Relaxed point defects in ZnGaAlS4 (I-4)

Each is one defect in a periodic cell, named by the atoms that it adds and removes. Nearby atoms may have rearranged, and its site needn't be the most stable one. Unless it was free, the lattice is the bulk crystal's, which may come from another functional.

One interstitial Al atom (Al9Ga8S32Zn8, charge +3), relaxed in r2SCAN:
57
Lattice="-10.6228 0 0 0 -10.6228 0 -5.3114 -5.3114 10.3831" pbc="T T T"
S -9.248 -9.252 1.315
S -3.882 -9.293 1.321
S -6.708 -6.614 1.322
S -1.341 -6.64 1.285
S -9.186 -3.967 1.331
S -3.937 -3.937 1.284
S -6.655 -1.326 1.312
S -1.392 -1.291 1.317
Ga -5.353 -8.018 2.457
Ga -10.544 -2.562 2.459
Al -2.639 -5.29 2.577
Ga -10.533 -8.011 2.682
Ga -5.37 -2.566 2.679
S -9.314 -11.904 3.839
S -3.97 -11.846 3.829
S -11.93 -9.36 3.829
S -6.585 -9.299 3.835
S -9.269 -6.542 3.832
S -6.628 -4.039 3.831
S -3.994 -6.587 3.868
S -11.903 -3.995 3.866
Zn -7.959 -13.259 5.176
Al -10.605 -10.62 5.188
Al -5.297 -10.586 5.185
Zn -7.936 -7.946 5.176
Zn -2.734 -13.163 5.27
Zn -13.164 -8.046 5.272
Al -10.554 -5.376 5.254
Al -5.345 -5.208 5.255
S -11.873 -11.932 6.528
S -6.559 -11.929 6.492
S -9.337 -9.277 6.49
S -4.033 -9.27 6.523
S -11.878 -6.624 6.549
S -6.553 -6.609 6.515
S -9.35 -3.968 6.511
S -4.013 -3.966 6.547
Ga -7.948 -10.602 7.711
Ga -13.268 -10.6 7.763
Ga -13.257 -5.295 7.811
Ga -7.953 -5.286 7.76
S -11.946 -14.526 9.043
S -6.639 -14.517 9.02
S -14.588 -11.988 9.014
S -9.269 -11.976 8.986
S -11.944 -9.212 9.011
S -6.631 -9.225 8.988
S -14.578 -6.678 9.042
S -9.264 -6.683 9.017
Zn -5.297 -15.905 10.345
Al -8.033 -13.308 10.286
Zn -10.708 -10.701 10.25
Zn -15.814 -10.493 10.258
Al -7.87 -7.894 10.283
Zn -10.605 -5.298 10.347
Al -13.28 -13.26 10.356
Al -13.246 -7.943 10.358

One interstitial Al atom (Al9Ga8S32Zn8, charge +2, atomic moments summing to 0.5 μB), loosely relaxed in r2SCAN:
57
Lattice="-10.6228 0 0 0 -10.6228 0 -5.3114 -5.3114 10.3831" pbc="T T T"
S -3.92 -9.291 1.313
S -9.258 -9.239 1.279
S -6.728 -6.652 1.319
S -1.369 -6.627 1.313
S -3.898 -3.962 1.312
S -9.176 -3.931 1.316
S -6.633 -1.343 1.273
S -1.355 -1.285 1.312
Ga -5.458 -8.113 2.549
Ga -10.444 -2.467 2.545
Ga -10.548 -8.002 2.658
Al -2.629 -5.297 2.705
Ga -5.351 -2.588 2.65
S -3.987 -11.85 3.826
S -11.921 -9.355 3.831
S -4.048 -6.65 3.824
S -9.279 -6.556 3.836
S -6.624 -4.023 3.838
S -11.849 -3.928 3.825
S -9.151 -11.739 3.853
S -6.753 -9.464 3.858
Zn -7.946 -13.223 5.195
Zn -2.714 -13.187 5.223
Al -10.562 -10.589 5.188
Al -5.335 -10.613 5.189
Zn -13.188 -8.014 5.227
Zn -7.955 -7.978 5.194
Al -10.582 -5.343 5.209
Al -5.314 -5.235 5.207
S -11.867 -11.921 6.486
S -4.032 -9.282 6.489
S -11.881 -6.611 6.525
S -6.551 -6.606 6.487
S -9.344 -3.973 6.49
S -4.016 -3.968 6.525
S -6.553 -11.934 6.564
S -9.352 -9.261 6.563
Ga -13.262 -10.602 7.741
Ga -7.95 -5.292 7.745
Ga -7.956 -10.599 7.761
Ga -13.262 -5.292 7.79
S -11.946 -14.526 9.019
S -6.649 -14.509 9.002
S -14.595 -11.977 8.998
S -9.281 -11.981 9.022
S -11.929 -9.228 8.998
S -6.625 -9.221 9.018
S -14.578 -6.676 9.025
S -9.252 -6.694 9.007
Al -13.28 -13.252 10.33
Al -8.036 -13.317 10.313
Zn -10.712 -10.708 10.302
Zn -15.817 -10.497 10.295
Al -13.241 -7.955 10.33
Al -7.862 -7.887 10.316
Zn -10.587 -5.294 10.319
Zn -5.311 -5.28 10.321

S in place of one Zn atom (Al8Ga8S33Zn7, charge +2), loosely relaxed in r2SCAN:
56
Lattice="-10.6228 0 0 0 -10.6228 0 -5.3114 -5.3114 10.3831" pbc="T T T"
S -0.022 -0.048 0.01
Al -2.655 -7.921 0.128
Al -7.964 -2.675 0.063
S -3.928 -9.299 1.337
S -6.658 -6.61 1.335
S -3.96 -4.007 1.337
S -9.293 -3.944 1.341
S -6.699 -1.318 1.32
S -9.095 -9.134 1.42
S -1.33 -6.63 1.357
S -1.566 -1.441 1.396
Ga -5.307 -7.956 2.599
Ga -5.324 -2.652 2.587
Ga -10.604 -7.913 2.67
Ga -10.651 -2.681 2.661
S -9.329 -11.891 3.844
S -3.99 -11.884 3.817
S -6.62 -9.361 3.825
S -11.926 -9.337 3.846
S -3.977 -6.573 3.826
S -6.65 -4.032 3.823
S -9.293 -6.55 3.917
S -11.957 -4.058 3.907
Al -5.312 -5.302 5.126
Zn -2.672 -13.242 5.18
Al -10.628 -10.618 5.195
Al -5.302 -10.619 5.173
Zn -7.962 -8.015 5.166
Zn -2.657 -7.955 5.166
Zn -7.956 -2.644 5.163
Al -10.619 -5.293 5.252
S -6.562 -11.957 6.511
S -11.902 -11.929 6.528
S -9.341 -9.321 6.531
S -4.039 -9.286 6.509
S -6.518 -6.686 6.48
S -4.104 -3.946 6.493
S -11.938 -6.604 6.566
S -9.28 -4.001 6.582
Ga -7.944 -10.645 7.748
Ga -7.99 -5.501 7.671
Ga -13.28 -5.172 7.698
Ga -13.292 -10.606 7.755
S -11.977 -14.525 9.036
S -9.207 -12.065 9.041
S -14.604 -11.987 9.023
S -12.009 -9.205 9.036
S -6.654 -9.247 9.02
S -9.305 -6.71 9.036
S -14.692 -6.623 9.024
S -6.492 -14.753 9.147
Al -13.232 -13.172 10.349
Zn -10.614 -10.634 10.341
Al -8.044 -8.069 10.331
Zn -10.637 -15.917 10.351
Zn -5.304 -10.608 10.35

S in place of one Zn atom (Al8Ga8S33Zn7, charge +1, atomic moments summing to 0.7 μB), loosely relaxed in r2SCAN:
56
Lattice="-10.6228 0 0 0 -10.6228 0 -5.3114 -5.3114 10.3831" pbc="T T T"
Zn -5.348 -10.57 0.005
Al -7.934 -7.918 0.005
S -0.468 -0.143 0.083
Al -2.697 -7.891 0.153
S -6.658 -6.613 1.341
S -3.94 -4.01 1.339
S -9.276 -3.877 1.271
S -6.676 -1.34 1.329
S -3.955 -9.266 1.385
S -9.05 -9.201 1.439
S -1.308 -6.642 1.363
S -1.678 -1.341 1.379
Ga -10.512 -7.954 2.61
Ga -5.341 -7.943 2.641
Ga -5.321 -2.67 2.591
Ga -10.588 -2.631 2.618
S -9.301 -11.852 3.831
S -3.997 -11.913 3.842
S -11.893 -9.32 3.828
S -11.935 -3.992 3.83
S -6.621 -9.358 3.882
S -3.997 -6.571 3.866
S -9.249 -6.533 3.865
S -6.632 -4.039 3.856
Zn -7.948 -13.256 5.165
Zn -2.669 -13.268 5.208
Al -10.626 -10.602 5.187
Al -5.284 -10.629 5.194
Zn -13.249 -7.952 5.167
Zn -7.962 -7.971 5.188
Al -10.594 -5.269 5.154
Al -5.296 -5.289 5.196
S -6.564 -11.954 6.534
S -11.881 -11.934 6.512
S -9.336 -9.314 6.528
S -3.995 -9.321 6.5
S -11.855 -6.581 6.467
S -6.554 -6.641 6.533
S -9.327 -3.965 6.53
S -4.031 -3.989 6.544
Ga -8.062 -5.44 7.683
Ga -13.26 -10.629 7.782
Ga -7.948 -10.628 7.763
Ga -13.22 -5.287 7.771
S -14.465 -6.821 8.854
S -11.941 -14.502 9.034
S -14.59 -11.992 9.047
S -9.219 -12.049 9.042
S -11.915 -9.276 9.032
S -6.659 -9.22 9.027
S -9.381 -6.703 9.021
S -6.755 -14.739 9.222
Al -8.105 -8.057 10.285
Al -13.211 -7.948 10.324
Zn -10.602 -10.667 10.358
Zn -5.302 -10.604 10.355

S in place of one Zn atom (Al8Ga8S33Zn7, charge +3, atomic moments summing to 0.7 μB), loosely relaxed in r2SCAN:
56
Lattice="-10.6228 0 0 0 -10.6228 0 -5.3114 -5.3114 10.3831" pbc="T T T"
Al -7.907 -7.846 0.041
Al -2.653 -7.945 0.126
Al -7.96 -2.71 0.09
S -1.383 -1.371 1.193
S -3.946 -9.306 1.332
S -6.61 -6.542 1.32
S -3.895 -3.958 1.308
S -6.711 -1.328 1.329
S -1.284 -6.706 1.364
S -9.275 -3.997 1.354
S -8.904 -9.147 1.646
Ga -5.278 -7.898 2.563
Ga -5.316 -2.662 2.569
Ga -10.543 -7.931 2.733
Ga -10.515 -2.721 2.731
S -3.986 -11.866 3.768
S -6.645 -9.282 3.802
S -3.948 -6.559 3.827
S -6.643 -4.043 3.803
S -9.294 -11.861 3.872
S -11.913 -9.353 3.859
S -11.979 -4.002 3.871
S -9.31 -6.503 3.978
Al -5.311 -10.634 5.132
Al -5.311 -5.304 5.119
Zn -2.7 -13.207 5.181
Al -10.644 -10.625 5.232
Zn -7.99 -7.972 5.213
Zn -2.655 -7.97 5.164
Zn -7.943 -2.671 5.166
Al -10.677 -5.258 5.269
S -6.551 -11.965 6.484
S -9.341 -9.327 6.548
S -4.052 -9.306 6.486
S -6.518 -6.677 6.489
S -4.136 -3.922 6.49
S -11.918 -11.947 6.551
S -11.993 -6.575 6.585
S -9.321 -3.964 6.58
Ga -8.027 -5.484 7.629
Ga -7.93 -10.661 7.731
Ga -13.326 -5.13 7.714
Ga -13.336 -10.646 7.771
S -9.187 -12.069 9.038
S -6.629 -9.26 8.988
S -12.043 -9.197 9.006
S -9.347 -6.697 8.994
S -6.55 -14.818 9.122
S -12.018 -14.528 9.072
S -14.626 -12.029 9.071
S -14.816 -6.681 9.063
Al -8.067 -8.071 10.205
Zn -10.573 -10.591 10.297
Zn -5.334 -10.632 10.362
S -5.438 -5.497 10.359
Zn -10.662 -5.3 10.352

S in place of one Ga atom (Al8Ga7S33Zn8, charge +3), relaxed in r2SCAN:
56
Lattice="-10.6228 0 0 0 -10.6228 0 -5.3114 -5.3114 10.3831" pbc="T T T"
Zn -5.325 -5.268 0.024
Al -7.941 -2.651 0.017
Al -2.68 -2.655 0.017
Zn -5.305 -0.025 0.015
S -6.696 -1.325 1.345
S -3.925 -9.316 1.377
S -6.695 -6.614 1.381
S -9.2 -3.96 1.385
S -3.928 -3.97 1.351
S -1.417 -1.344 1.382
S -9.355 -9.172 1.474
S -1.264 -6.763 1.461
S -10.626 -7.975 2.596
Ga -5.308 -7.964 2.596
Ga -10.624 -2.654 2.598
Ga -5.315 -2.649 2.597
S -11.828 -9.232 3.716
S -9.416 -6.705 3.718
S -9.269 -11.889 3.807
S -3.987 -11.891 3.836
S -6.618 -9.388 3.803
S -3.996 -6.542 3.806
S -11.981 -4.039 3.809
S -6.638 -4.033 3.841
Zn -7.934 -13.264 5.167
Al -10.484 -10.681 5.219
Al -5.305 -10.646 5.168
Zn -7.857 -8.117 5.237
Al -10.754 -5.256 5.211
Al -5.317 -5.286 5.166
Zn -2.699 -2.665 5.166
Zn -2.778 -7.813 5.258
S -11.912 -11.887 6.444
S -9.326 -4.055 6.441
S -6.579 -11.933 6.529
S -4.018 -9.311 6.481
S -6.603 -6.631 6.472
S -4.047 -3.995 6.528
S -9.343 -9.297 6.558
S -11.897 -6.635 6.557
Ga -13.259 -10.59 7.771
Ga -7.929 -10.638 7.811
Ga -7.984 -5.354 7.768
Ga -13.315 -5.29 7.805
S -6.64 -14.553 9.011
S -14.61 -12.002 9.016
S -11.961 -9.23 9.04
S -9.291 -6.7 9.045
S -12.015 -14.559 9.122
S -9.237 -11.982 9.132
S -6.647 -9.249 9.093
S -14.597 -6.68 9.09
Zn -15.784 -10.502 10.323
Zn -5.46 -5.428 10.315
Al -8.022 -13.41 10.352
Al -13.223 -13.141 10.356

S in place of one Ga atom (Al8Ga7S33Zn8, charge +1), loosely relaxed in r2SCAN:
56
Lattice="-10.6228 0 0 0 -10.6228 0 -5.3114 -5.3114 10.3831" pbc="T T T"
Al -2.682 -8.063 0.005
Zn -5.33 -5.3 0.025
Al -2.67 -2.661 0.013
S -9.225 -9.36 1.202
S -6.715 -6.669 1.326
S -6.697 -1.33 1.335
S -1.384 -1.346 1.328
S -3.955 -9.302 1.364
S -1.274 -6.795 1.437
S -9.219 -3.952 1.356
S -3.943 -3.962 1.352
S -10.598 -8.05 2.569
Ga -5.343 -7.967 2.607
Ga -10.628 -2.646 2.601
Ga -5.326 -2.647 2.609
S -9.313 -11.879 3.845
S -12.043 -9.398 3.817
S -4.026 -6.556 3.829
S -4.013 -11.878 3.853
S -6.658 -9.332 3.866
S -9.199 -6.399 3.906
S -11.946 -4.021 3.852
S -6.643 -4.015 3.874
Zn -7.982 -13.256 5.206
Zn -2.677 -13.266 5.176
Al -10.612 -10.622 5.188
Al -5.329 -10.607 5.185
Zn -7.972 -7.923 5.205
Zn -2.702 -7.903 5.18
Al -5.325 -5.293 5.196
Al -10.62 -5.25 5.216
S -11.911 -11.911 6.507
S -6.587 -11.921 6.532
S -9.353 -9.3 6.523
S -4.036 -9.291 6.506
S -11.885 -6.627 6.497
S -4.028 -3.998 6.524
S -6.576 -6.608 6.551
S -9.363 -3.951 6.575
Ga -13.28 -10.596 7.773
Ga -7.964 -10.622 7.789
Ga -13.276 -5.328 7.762
Ga -7.978 -5.301 7.786
S -11.945 -14.571 9.021
S -6.641 -14.547 9.04
S -14.599 -12.007 9.021
S -11.958 -9.245 9.046
S -14.576 -6.738 9.008
S -9.273 -6.701 9.041
S -9.234 -11.985 9.129
S -6.658 -9.28 9.104
Al -13.243 -13.268 10.317
Zn -5.35 -5.407 10.288
Zn -15.831 -10.587 10.37
Al -13.259 -7.965 10.38
Zn -10.62 -5.337 10.371

S in place of one Ga atom (Al8Ga7S33Zn8, charge +2, atomic moments summing to 0.7 μB), relaxed in r2SCAN:
56
Lattice="-10.6228 0 0 0 -10.6228 0 -5.3114 -5.3114 10.3831" pbc="T T T"
Zn -5.338 -5.301 0.017
Al -7.955 -2.672 0.003
Al -2.698 -2.677 0.021
Zn -5.327 -0.044 0.017
S -9.396 -9.281 1.33
S -6.715 -1.352 1.348
S -3.965 -9.316 1.37
S -1.325 -6.812 1.366
S -6.723 -6.646 1.357
S -9.219 -3.987 1.353
S -3.953 -3.987 1.359
S -1.418 -1.382 1.37
S -10.649 -8.038 2.462
Ga -5.345 -7.973 2.611
Ga -10.625 -2.689 2.601
Ga -5.335 -2.666 2.612
S -11.872 -9.292 3.655
S -9.27 -11.913 3.807
S -4.012 -11.904 3.847
S -4.021 -6.539 3.804
S -6.658 -9.345 3.857
S -11.93 -4.065 3.859
S -6.65 -4.035 3.889
S -9.088 -6.35 4.021
Zn -7.962 -13.265 5.225
Al -10.506 -10.633 5.153
Al -5.321 -10.621 5.167
Zn -7.909 -7.939 5.246
Zn -2.701 -7.825 5.175
Al -5.313 -5.297 5.206
Zn -2.664 -2.671 5.153
Al -10.609 -5.231 5.275
S -11.898 -11.865 6.418
S -3.984 -9.293 6.44
S -6.574 -11.919 6.537
S -9.342 -9.291 6.521
S -11.879 -6.626 6.533
S -4.02 -3.992 6.528
S -6.533 -6.617 6.589
S -9.345 -3.933 6.614
Ga -13.251 -10.584 7.745
Ga -7.968 -10.635 7.785
Ga -13.297 -5.319 7.786
Ga -7.97 -5.32 7.795
S -6.638 -14.552 9.042
S -14.597 -11.998 8.993
S -11.955 -9.24 9.039
S -12.016 -14.576 9.11
S -9.273 -11.994 9.097
S -6.678 -9.272 9.09
S -14.592 -6.717 9.053
S -9.286 -6.697 9.055
Al -8.054 -13.403 10.341
Al -13.264 -13.196 10.349
Zn -15.827 -10.549 10.314
Zn -5.45 -5.465 10.296

S in place of one Al atom (Al7Ga8S33Zn8, charge +3), loosely relaxed in r2SCAN:
56
Lattice="-10.6228 0 0 0 -10.6228 0 -5.3114 -5.3114 10.3831" pbc="T T T"
Al -2.663 -8.02 0.013
Al -7.961 -2.608 0.013
Zn -5.31 -5.304 0.076
S -9.204 -9.339 1.291
S -1.374 -6.697 1.349
S -1.428 -1.296 1.291
S -3.901 -9.322 1.379
S -6.695 -6.667 1.363
S -3.92 -3.955 1.37
S -9.256 -3.927 1.355
S -6.717 -1.304 1.373
Ga -10.498 -7.954 2.482
Ga -10.771 -2.69 2.482
Ga -5.307 -7.993 2.588
Ga -5.321 -2.634 2.59
S -9.324 -6.586 3.835
S -3.995 -6.591 3.841
S -6.635 -4.037 3.843
S -4.001 -11.87 3.859
S -11.852 -9.489 3.947
S -6.636 -9.376 3.858
S -11.945 -4.036 3.851
S -9.423 -11.752 3.96
Zn -7.842 -7.838 5.051
Zn -2.761 -2.736 5.089
S -10.624 -10.62 5.19
Al -5.314 -10.62 5.205
Al -10.626 -5.312 5.185
Al -5.305 -5.307 5.194
Zn -2.753 -7.865 5.305
Zn -7.871 -2.766 5.308
S -11.76 -11.846 6.445
S -9.502 -9.427 6.429
S -6.592 -11.934 6.543
S -4.028 -9.319 6.547
S -11.879 -6.624 6.53
S -6.585 -6.624 6.543
S -9.369 -4.002 6.529
S -4.029 -3.994 6.546
Ga -13.263 -5.309 7.807
Ga -7.988 -5.321 7.803
Ga -7.953 -10.769 7.907
Ga -13.287 -10.5 7.898
S -11.926 -14.526 9.008
S -6.665 -14.546 9.02
S -14.547 -12.001 9.028
S -6.703 -9.251 9.021
S -14.59 -6.708 9.022
S -9.326 -6.725 9.004
S -9.345 -12.052 9.1
S -11.913 -9.199 9.095
Zn -5.318 -5.319 10.306
Al -13.23 -13.288 10.373
Zn -5.309 -10.624 10.368
Al -8.02 -7.964 10.365
Zn -10.619 -5.315 10.379

S in place of one Al atom (Al7Ga8S33Zn8, charge +1), loosely relaxed in r2SCAN:
56
Lattice="-10.6228 0 0 0 -10.6228 0 -5.3114 -5.3114 10.3831" pbc="T T T"
Zn -5.327 -5.304 0.012
Zn -0.039 -5.324 0.038
Al -7.975 -2.663 0.005
S -9.215 -9.317 1.309
S -3.921 -9.297 1.342
S -6.691 -6.67 1.337
S -9.257 -3.977 1.343
S -3.927 -3.961 1.329
S -6.687 -1.356 1.336
S -1.405 -1.315 1.313
S -1.4 -6.707 1.387
Ga -10.52 -7.958 2.538
Ga -10.672 -2.659 2.541
Ga -5.314 -7.985 2.587
Ga -5.3 -2.658 2.597
S -9.222 -11.87 3.668
S -6.617 -4.044 3.848
S -4.002 -11.891 3.864
S -11.799 -9.444 3.945
S -6.639 -9.351 3.852
S -9.308 -6.582 3.856
S -3.982 -6.618 3.853
S -11.951 -3.995 3.863
Zn -2.71 -13.281 5.221
S -10.533 -10.606 5.174
Al -5.326 -10.625 5.183
Zn -7.905 -7.92 5.173
Al -10.638 -5.29 5.168
Al -5.299 -5.321 5.183
Zn -7.972 -2.658 5.155
Zn -2.704 -7.948 5.282
S -6.638 -11.909 6.503
S -4.052 -9.334 6.54
S -11.888 -6.616 6.519
S -6.568 -6.609 6.539
S -9.353 -3.984 6.494
S -4.057 -4.024 6.542
S -9.331 -9.147 6.594
S -12.012 -12.045 6.669
Ga -7.977 -10.613 7.808
Ga -13.286 -5.321 7.796
Ga -7.97 -5.289 7.768
Ga -13.337 -10.639 7.851
S -11.958 -14.567 9.042
S -6.664 -14.534 9.032
S -14.596 -6.707 9.048
S -9.284 -6.701 9.008
S -14.644 -12.022 9.095
S -9.294 -11.991 9.056
S -11.986 -9.25 9.054
S -6.653 -9.246 9.061
Zn -5.328 -5.311 10.339
Al -13.265 -13.284 10.37
Al -7.982 -13.291 10.377
Al -7.98 -7.958 10.37
Zn -10.619 -5.333 10.375

S in place of one Al atom (Al7Ga8S33Zn8, charge +2, atomic moments summing to 0.7 μB), loosely relaxed in r2SCAN:
56
Lattice="-10.6228 0 0 0 -10.6228 0 -5.3114 -5.3114 10.3831" pbc="T T T"
Al -7.976 -7.956 0.005
Zn -5.32 -5.282 0.03
Zn -0.057 -5.259 0.073
S -9.216 -9.32 1.311
S -3.908 -9.311 1.336
S -6.687 -6.661 1.336
S -3.914 -3.955 1.341
S -6.684 -1.338 1.338
S -1.425 -1.283 1.298
S -1.42 -6.677 1.388
S -9.269 -3.9 1.385
Ga -10.51 -7.916 2.495
Ga -5.301 -7.988 2.56
Ga -10.725 -2.61 2.552
Ga -5.282 -2.642 2.602
S -9.25 -11.715 3.786
S -6.603 -9.37 3.832
S -3.986 -6.621 3.843
S -9.307 -6.54 3.821
S -6.631 -4.034 3.827
S -3.965 -11.899 3.884
S -11.758 -9.422 3.885
S -11.952 -3.947 3.895
Zn -7.881 -7.885 5.048
S -10.486 -10.575 5.076
Al -5.287 -10.62 5.185
Al -10.632 -5.273 5.163
Al -5.329 -5.345 5.167
Zn -7.901 -2.693 5.228
Zn -2.74 -13.292 5.302
Zn -2.71 -7.927 5.288
S -9.357 -9.353 6.355
S -6.583 -11.922 6.522
S -3.981 -9.376 6.541
S -11.879 -6.609 6.508
S -6.606 -6.647 6.516
S -9.347 -3.975 6.503
S -4.109 -4.058 6.551
S -12.012 -12.257 6.887
Ga -13.312 -5.342 7.775
Ga -7.974 -5.302 7.771
Ga -13.332 -10.7 7.908
Ga -7.939 -10.707 7.854
S -11.998 -14.534 9.007
S -6.661 -14.538 9.017
S -6.687 -9.223 9.028
S -14.603 -6.719 9.043
S -9.316 -6.701 8.989
S -9.307 -12.011 9.074
S -11.979 -9.261 9.054
S -14.698 -12.005 9.161
Zn -5.322 -5.305 10.321
Al -7.967 -13.301 10.38
Al -13.271 -7.96 10.381
Al -8.009 -7.942 10.362
Zn -10.614 -5.31 10.359

Zn in place of one S atom (Al8Ga8S31Zn9, charge +2), loosely relaxed in r2SCAN:
56
Lattice="-10.6228 0 0 0 -10.6228 0 -5.3114 -5.3114 10.3831" pbc="T T T"
Zn -5.326 -10.624 0.021
Al -7.954 -2.649 0.012
Zn -5.249 -5.407 0.079
Al -2.598 -2.7 0.053
S -9.209 -9.334 1.293
S -3.863 -9.321 1.28
S -6.687 -6.706 1.348
S -1.371 -6.691 1.29
S -9.245 -3.975 1.295
S -6.668 -1.366 1.336
S -1.365 -1.329 1.347
S -3.919 -3.979 1.36
Ga -10.6 -8.016 2.501
Ga -5.244 -8.021 2.532
Ga -10.598 -2.652 2.59
Ga -5.286 -2.661 2.623
S -6.618 -9.375 3.787
S -9.327 -6.588 3.778
S -3.959 -6.614 3.812
S -11.916 -4.046 3.845
S -9.256 -11.889 3.869
S -4.021 -11.888 3.911
S -11.872 -9.347 3.891
S -6.587 -4.046 3.893
Zn -7.647 -7.646 4.824
Al -10.683 -10.742 5.15
Zn -2.694 -8.02 5.145
Al -10.581 -5.314 5.146
Zn -7.922 -13.284 5.218
Al -5.357 -10.612 5.225
Al -5.227 -5.32 5.173
Zn -13.263 -2.67 5.167
S -6.796 -11.739 6.54
S -4.025 -9.317 6.535
S -11.792 -6.743 6.505
S -6.515 -6.658 6.514
S -3.922 -4.075 6.52
S -9.335 -4.035 6.508
S -11.866 -11.984 6.565
Zn -10.202 -8.476 7.546
Ga -8.289 -10.382 7.705
Ga -7.924 -5.318 7.723
Ga -13.317 -10.689 7.753
Ga -13.213 -5.377 7.829
S -11.913 -14.581 9.022
S -6.631 -14.591 8.991
S -14.599 -12.039 9.03
S -9.322 -12.005 9.017
S -11.93 -9.319 9.05
S -6.719 -9.235 9.004
S -14.564 -6.747 9.018
S -9.25 -6.749 9.022
Al -7.949 -13.278 10.293
Zn -5.351 -10.63 10.311
Zn -5.3 -5.343 10.342
Al -13.258 -13.31 10.351

Zn in place of one S atom (Al8Ga8S31Zn9, charge +4), loosely relaxed in r2SCAN:
56
Lattice="-10.6228 0 0 0 -10.6228 0 -5.3114 -5.3114 10.3831" pbc="T T T"
Al -2.615 -8.063 0.023
Zn -10.526 -5.351 0.006
Al -7.988 -2.642 0.046
Zn -5.347 -10.55 0.061
Zn -5.184 -5.42 0.083
Al -2.59 -2.757 0.052
S -9.192 -9.327 1.299
S -6.66 -6.685 1.319
S -1.349 -6.675 1.288
S -9.156 -4.048 1.344
S -6.652 -1.369 1.315
S -1.349 -1.383 1.314
S -3.872 -9.352 1.368
S -3.891 -4.011 1.353
Ga -10.571 -7.999 2.489
Ga -10.595 -2.749 2.51
Ga -5.26 -7.996 2.552
Ga -5.283 -2.673 2.6
S -9.297 -11.914 3.752
S -3.966 -11.897 3.839
S -6.631 -9.375 3.788
S -11.951 -9.27 3.824
S -9.331 -6.605 3.819
S -3.974 -6.566 3.794
S -11.939 -4.065 3.812
S -6.609 -4.055 3.839
Al -11.035 -11.009 4.737
Zn -7.595 -7.606 4.817
Al -5.283 -10.601 5.141
Zn -2.78 -8.006 5.116
Al -10.567 -5.264 5.117
Zn -8.007 -2.711 5.128
Al -5.252 -5.289 5.16
Zn -2.682 -2.72 5.156
S -6.613 -11.939 6.412
S -11.976 -6.57 6.427
S -11.845 -11.995 6.521
S -4.047 -9.309 6.53
S -6.494 -6.639 6.529
S -9.357 -3.998 6.522
S -4.04 -3.975 6.534
Ga -13.329 -10.705 7.686
Ga -7.878 -5.253 7.683
Ga -13.343 -5.247 7.848
Zn -10.882 -7.688 8.045
Ga -7.558 -10.982 8.14
S -11.914 -14.552 9.005
S -6.609 -14.581 9.027
S -9.251 -12.09 9.025
S -14.571 -12.045 9.01
S -6.558 -9.226 9.01
S -14.576 -6.745 9.019
S -11.959 -9.356 9.087
S -9.176 -6.662 9.083
Al -13.241 -13.302 10.357
Zn -15.904 -5.349 10.362

Zn in place of one S atom (Al8Ga8S31Zn9, charge -2), loosely relaxed in r2SCAN:
56
Lattice="-10.6228 0 0 0 -10.6228 0 -5.3114 -5.3114 10.3831" pbc="T T T"
Al -7.959 -8.01 0.021
Al -2.575 -2.7 0.032
Zn -10.602 -0.031 0.005
Al -2.684 -8.023 0.051
Zn -10.594 -5.321 0.101
S -9.235 -9.316 1.35
S -6.694 -6.693 1.349
S -1.385 -6.703 1.342
S -3.955 -3.961 1.332
S -6.697 -1.348 1.307
S -3.964 -9.364 1.367
S -9.167 -3.925 1.372
S -1.364 -1.338 1.373
Ga -10.642 -7.997 2.616
Ga -5.342 -8.027 2.628
Ga -5.332 -2.652 2.588
Ga -10.572 -2.618 2.642
S -9.313 -6.471 3.649
S -12.085 -9.391 3.681
S -4.019 -6.581 3.834
S -11.918 -4.033 3.844
S -4.063 -11.884 3.859
S -6.635 -3.988 3.89
S -9.402 -11.843 3.976
S -6.664 -9.27 3.958
Zn -2.649 -8.008 5.111
Al -10.574 -5.358 5.123
Zn -2.702 -2.673 5.121
Al -5.389 -10.621 5.238
Al -5.286 -5.267 5.177
Zn -7.981 -13.182 5.259
Al -10.828 -10.516 5.303
Zn -8.082 -7.788 5.36
S -12.008 -12.063 6.519
S -4.007 -9.335 6.513
S -11.869 -6.668 6.47
S -9.323 -4.065 6.506
S -4.012 -3.988 6.517
S -6.631 -11.876 6.597
Zn -9.648 -8.934 6.595
S -6.434 -6.556 6.557
Ga -13.254 -5.333 7.734
Ga -13.296 -10.7 7.773
Ga -8.171 -10.387 7.771
Ga -7.91 -5.346 7.767
S -11.968 -14.599 9.048
S -11.951 -9.318 9.036
S -14.547 -6.702 9.031
S -9.217 -6.742 9.048
S -6.66 -14.59 9.094
S -9.27 -12.114 9.124
S -14.59 -12.022 9.116
S -6.544 -9.261 9.186
Zn -10.579 -10.729 10.373
Al -13.25 -7.992 10.355
Zn -10.598 -5.354 10.358

Zn in place of one S atom (Al8Ga8S31Zn9, charge -4), relaxed in r2SCAN:
56
Lattice="-10.6228 0 0 0 -10.6228 0 -5.3114 -5.3114 10.3831" pbc="T T T"
Al -2.649 -7.997 0.016
Zn -10.6 -5.328 0.033
Al -2.572 -2.692 0.028
Zn -10.54 -0.087 0.023
Al -7.892 -8.002 0.065
S -1.354 -6.698 1.334
S -9.2 -3.981 1.346
S -3.95 -3.959 1.326
S -6.691 -1.353 1.256
S -9.215 -9.299 1.373
S -3.898 -9.293 1.378
S -6.642 -6.651 1.412
S -1.348 -1.402 1.406
Ga -10.609 -8.003 2.638
Ga -5.361 -2.64 2.557
Ga -5.207 -7.924 2.661
Ga -10.635 -2.778 2.66
S -12.058 -9.433 3.641
S -9.265 -6.48 3.639
S -4.079 -11.857 3.795
S -6.692 -4.007 3.791
S -9.396 -11.966 3.868
S -6.56 -9.257 3.857
S -3.927 -6.534 3.978
S -11.944 -4.144 3.969
Zn -7.976 -13.227 5.225
Al -10.711 -10.594 5.188
Al -5.384 -10.622 5.209
Zn -13.126 -8.036 5.185
Al -10.56 -5.522 5.211
Al -5.294 -5.131 5.206
Zn -2.812 -2.712 5.162
Zn -7.973 -7.932 5.255
S -11.996 -12.068 6.446
Zn -9.728 -8.861 6.425
S -6.827 -11.696 6.525
S -3.975 -9.378 6.498
S -11.401 -7.174 6.496
S -6.427 -6.547 6.501
S -9.299 -4.115 6.507
S -4.441 -3.578 6.494
Ga -13.19 -5.226 7.324
Ga -13.261 -10.735 7.764
Ga -8.355 -10.178 7.776
Ga -7.86 -5.354 7.778
S -14.528 -6.653 9.028
S -6.615 -14.602 9.122
S -11.947 -14.512 9.107
S -9.248 -12.086 9.103
S -14.554 -12.042 9.129
S -11.998 -9.347 9.084
S -6.557 -9.234 9.147
S -9.182 -6.663 9.118
Al -13.329 -7.966 10.322
Zn -10.614 -15.862 10.358
Zn -10.577 -10.73 10.367
